Relaxed structures from a DFT study of gaseous TaCl4(OSiH3); name: tetrachloro(siloxo)tantalum

They can include metastable forms and fragments. An ion may have rearranged or come apart. Learned potentials proposed many of the starting structures.

The neutral form of TaCl4(OSiH3) (4 Cl, 3 H, 1 O, 1 Si and 1 Ta atoms, singlet), relaxed in ωB97X-D3(BJ):
10
pbc="F F F"
Ta 0.388 -0.703 1.222
Cl 2.472 -1.646 1.223
Cl -0.345 -2.436 -0.16
Cl -1.3 -1.209 2.68
Cl 1.146 0.927 2.695
Si -0.494 1.031 -1.595
O 0.024 0.53 -0.087
H -0.677 -0.172 -2.43
H 0.552 1.919 -2.143
H -1.765 1.758 -1.404

The cation of TaCl4(OSiH3) (4 Cl, 3 H, 1 O, 1 Si and 1 Ta atoms, charge +1, doublet), relaxed in ωB97X-D3(BJ):
10
pbc="F F F"
Ta 0.432 -0.89 1.042
Cl 2.658 -1.039 0.857
Cl -0.172 -2.952 0.412
Cl -1.362 -0.878 2.665
Cl 0.699 0.556 2.965
Si -0.48 1.11 -1.694
O -0.096 0.188 -0.277
H -1.081 0.13 -2.612
H 0.817 1.638 -2.144
H -1.415 2.138 -1.214

The anion of TaCl4(OSiH3) (4 Cl, 3 H, 1 O, 1 Si and 1 Ta atoms, charge -1, doublet), relaxed in ωB97X-D3(BJ):
10
pbc="F F F"
Ta 0.992 0.323 0.962
Cl 0.146 1.394 2.948
Cl 2.454 2.122 0.58
Cl 1.81 -0.76 -1.064
Cl 1.833 -1.456 2.246
Si -1.429 -0.34 -1.16
O -0.741 0.255 0.204
H -1.248 -1.806 -1.276
H -0.924 0.339 -2.375
H -2.892 -0.071 -1.064

The neutral form of TaCl3(OSiH3) (3 Cl, 3 H, 1 O, 1 Si and 1 Ta atoms, doublet), relaxed in ωB97X-D3(BJ):
9
pbc="F F F"
Ta 1.128 0.708 -0.978
Cl 1.211 -0.63 -2.836
Cl 2.892 1.093 0.434
Cl 0.863 2.782 -1.927
Si -1.257 -0.808 1.091
O -0.034 -0.244 0.128
H -0.72 -0.996 2.456
H -1.73 -2.092 0.532
H -2.353 0.187 1.1

The cation of TaCl3(OSiH3) (3 Cl, 3 H, 1 O, 1 Si and 1 Ta atoms, charge +1, singlet), relaxed in ωB97X-D3(BJ):
9
pbc="F F F"
Ta 1.168 0.662 -0.959
Cl 1.451 -0.65 -2.729
Cl 3.054 0.802 0.205
Cl 0.505 2.682 -1.599
Si -1.327 -0.751 1.091
O -0.099 -0.054 0.086
H -0.697 -0.854 2.416
H -1.618 -2.048 0.462
H -2.438 0.211 1.027

The anion of TaCl3(OSiH3) (3 Cl, 3 H, 1 O, 1 Si and 1 Ta atoms, charge -1, singlet), relaxed in ωB97X-D3(BJ):
9
pbc="F F F"
Ta 0.177 -0.451 -1.549
Cl -1.811 -0.245 -2.798
Cl 2.173 -0.66 -0.257
Cl 1.372 -1.25 -3.439
Si -0.362 0.516 1.608
O -0.679 0.192 0.047
H -1.609 1.016 2.261
H 0.07 -0.691 2.359
H 0.669 1.573 1.767
